Relaxed structures: Pm-3m Ti3InN(111) on P63/mmc MoSe2(0001)

1 cell of Ti3InN(111) on 3 of MoSe2(0001), with [1-10] along [1-100]; the film is strained by −3.0% and −3.0% in the plane and +3.4% along its normal. The learned potential PET-MAD placed the film on the substrate, for up to three pairs of terminations. DFT then relaxed up to 6 Å on each side of the interface, with the rest of the substrate held and the rest of the film rigid, and the same atoms of each slab alone.

The interface (5 In, 12 Mo, 5 N, 24 Se and 15 Ti atoms), relaxed in r2SCAN+rVV10:
61
Lattice="0 5.733 0 -4.9649 -2.8665 0 0 0 50.4" pbc="T T F"
Se -4.96 0.955 7.061
Se -1.65 0.955 7.061
Se -3.305 3.822 7.061
Mo -4.962 -0.956 8.715
Mo -3.307 1.91 8.715
Mo -1.652 4.777 8.715
Se -4.963 0.954 10.364
Se -1.653 0.954 10.364
Se -3.308 3.821 10.364
Se -1.655 -0.956 13.649
Se -3.31 1.911 13.649
Se 0 1.911 13.649
Mo -3.31 -1.911 15.308
Mo -1.655 0.955 15.308
Mo 0 3.822 15.308
Se -1.655 -0.956 16.968
Se -3.31 1.911 16.968
Se 0 1.911 16.968
Se -3.31 -1.911 20.212
Se -1.655 0.955 20.212
Se 0 3.822 20.212
Mo -1.655 -0.956 21.871
Mo -3.31 1.911 21.871
Mo 0 1.911 21.871
Se -3.31 -1.911 23.53
Se -1.655 0.955 23.53
Se 0 3.822 23.53
Se -1.738 -0.939 26.674
Se -0.092 1.931 26.721
Se -3.394 1.96 26.721
Mo -1.742 0.931 28.349
Mo -0.114 3.865 28.347
Mo -3.364 -1.845 28.368
Se -3.393 1.972 30.023
Se -1.703 -0.938 30.08
Se -0.148 1.927 30.067
Ti -3.815 3.312 32.239
Ti -1.234 1.838 32.407
Ti -1.304 4.773 32.596
In -3.727 0.466 32.674
N -0.337 0.483 33.715
Ti -4.471 -0.97 35.002
Ti -4.486 1.928 35.019
In -2.014 3.32 34.959
Ti -1.962 0.473 35.051
N -3.659 0.471 36.243
Ti -2.83 -0.965 37.508
In -0.349 0.467 37.508
Ti -2.832 1.9 37.507
Ti -0.349 3.333 37.508
N -2.005 3.334 38.751
In -3.655 0.47 39.954
Ti -1.169 1.897 39.976
Ti -3.663 3.333 39.981
Ti -1.168 4.774 39.974
N -0.348 0.469 41.242
In -2.001 3.336 42.382
Ti -4.494 -0.986 42.56
Ti -1.982 0.467 42.554
Ti -4.496 1.92 42.551
N -3.657 0.469 43.427

The strained slab of Pm-3m Ti3InN(111) alone (5 In, 5 N and 15 Ti atoms), relaxed in r2SCAN+rVV10:
25
Lattice="0 5.733 0 -4.9649 -2.8665 0 0 0 25.6" pbc="T T F"
In -3.752 0.501 7.198
Ti -1.261 1.919 7.706
Ti -3.769 3.367 7.705
Ti -1.268 4.804 7.716
N -0.443 0.497 8.885
Ti -4.569 -0.919 10.078
Ti -2.113 0.497 10.084
Ti -4.572 1.917 10.083
In -2.098 3.362 10.099
N -3.753 0.497 11.33
Ti -2.923 -0.935 12.575
In -0.442 0.498 12.575
Ti -2.924 1.931 12.574
Ti -0.442 3.364 12.575
N -2.097 3.364 13.818
In -3.748 0.5 15.021
Ti -1.262 1.928 15.043
Ti -3.756 3.364 15.049
Ti -1.261 4.804 15.041
N -0.441 0.499 16.309
In -2.094 3.366 17.449
Ti -4.587 -0.956 17.627
Ti -2.075 0.497 17.622
Ti -4.589 1.951 17.619
N -3.75 0.5 18.494

The interface (5 In, 12 Mo, 5 N, 24 Se and 15 Ti atoms), relaxed in r2SCAN+rVV10:
61
Lattice="0 5.733 0 -4.9649 -2.8665 0 0 0 50.4" pbc="T T F"
Se -4.96 0.955 6.821
Se -1.65 0.955 6.821
Se -3.305 3.822 6.821
Mo -4.962 -0.956 8.475
Mo -3.307 1.91 8.475
Mo -1.652 4.777 8.475
Se -4.963 0.954 10.124
Se -1.653 0.954 10.124
Se -3.308 3.821 10.124
Se -1.655 -0.956 13.409
Se -3.31 1.911 13.409
Se 0 1.911 13.409
Mo -3.31 -1.911 15.068
Mo -1.655 0.955 15.068
Mo 0 3.822 15.068
Se -1.655 -0.956 16.728
Se -3.31 1.911 16.728
Se 0 1.911 16.728
Se -3.31 -1.911 19.972
Se -1.655 0.955 19.972
Se 0 3.822 19.972
Mo -1.655 -0.956 21.631
Mo -3.31 1.911 21.631
Mo 0 1.911 21.631
Se -3.31 -1.911 23.291
Se -1.655 0.955 23.291
Se 0 3.822 23.291
Se -1.661 -0.956 26.573
Se -3.314 1.919 26.573
Se -0.012 1.916 26.573
Mo -3.322 -1.902 28.232
Mo -1.665 0.954 28.232
Mo -0.001 3.828 28.232
Se -3.297 1.935 29.889
Se -0.035 1.923 29.889
Se -1.654 4.755 29.889
N -3.313 -0.001 32.222
Ti -2.498 1.514 32.977
Ti -0.068 2.817 32.97
Ti -2.41 4.272 32.975
In -0.002 0.002 33.103
N -1.657 2.866 34.293
In -3.312 -0.002 35.526
Ti -0.84 1.438 35.57
Ti -3.3 2.869 35.574
Ti -0.828 4.286 35.569
N -0.004 -0.002 36.803
Ti -4.14 -1.434 38.061
Ti -1.658 -0.001 38.063
Ti -4.139 1.433 38.062
In -1.657 2.866 38.063
N -3.313 -0.001 39.286
In -4.962 -2.863 40.484
Ti -2.494 -1.406 40.553
Ti -4.939 0.002 40.557
Ti -2.497 1.409 40.552
N -1.659 2.867 41.721
Ti -0.825 1.461 42.933
Ti -3.278 2.867 42.949
Ti -0.83 4.28 42.933
In -3.299 0.005 43.513

The strained slab of Pm-3m Ti3InN(111) alone (5 In, 5 N and 15 Ti atoms), relaxed in r2SCAN+rVV10:
25
Lattice="0 5.733 0 -4.9649 -2.8665 0 0 0 25.6" pbc="T T F"
N -3.319 0.007 7.141
In -0.008 0.006 8.001
Ti -2.47 1.476 7.98
Ti -0.048 2.874 7.981
Ti -2.47 4.272 7.981
N -1.664 2.873 9.267
In -3.32 0.003 10.506
Ti -0.843 1.445 10.545
Ti -3.31 2.869 10.545
Ti -0.841 4.296 10.546
N -0.01 0.005 11.774
Ti -4.146 -1.428 13.034
Ti -1.663 0.005 13.035
Ti -4.145 1.44 13.035
In -1.663 2.872 13.035
N -3.319 0.005 14.259
Ti -2.5 -1.399 15.526
Ti -4.944 0.008 15.529
In -0.003 0.01 15.456
Ti -2.503 1.416 15.524
N -1.665 2.874 16.694
Ti -0.83 1.467 17.906
Ti -3.284 2.873 17.921
Ti -0.836 4.287 17.906
In -3.304 0.011 18.485
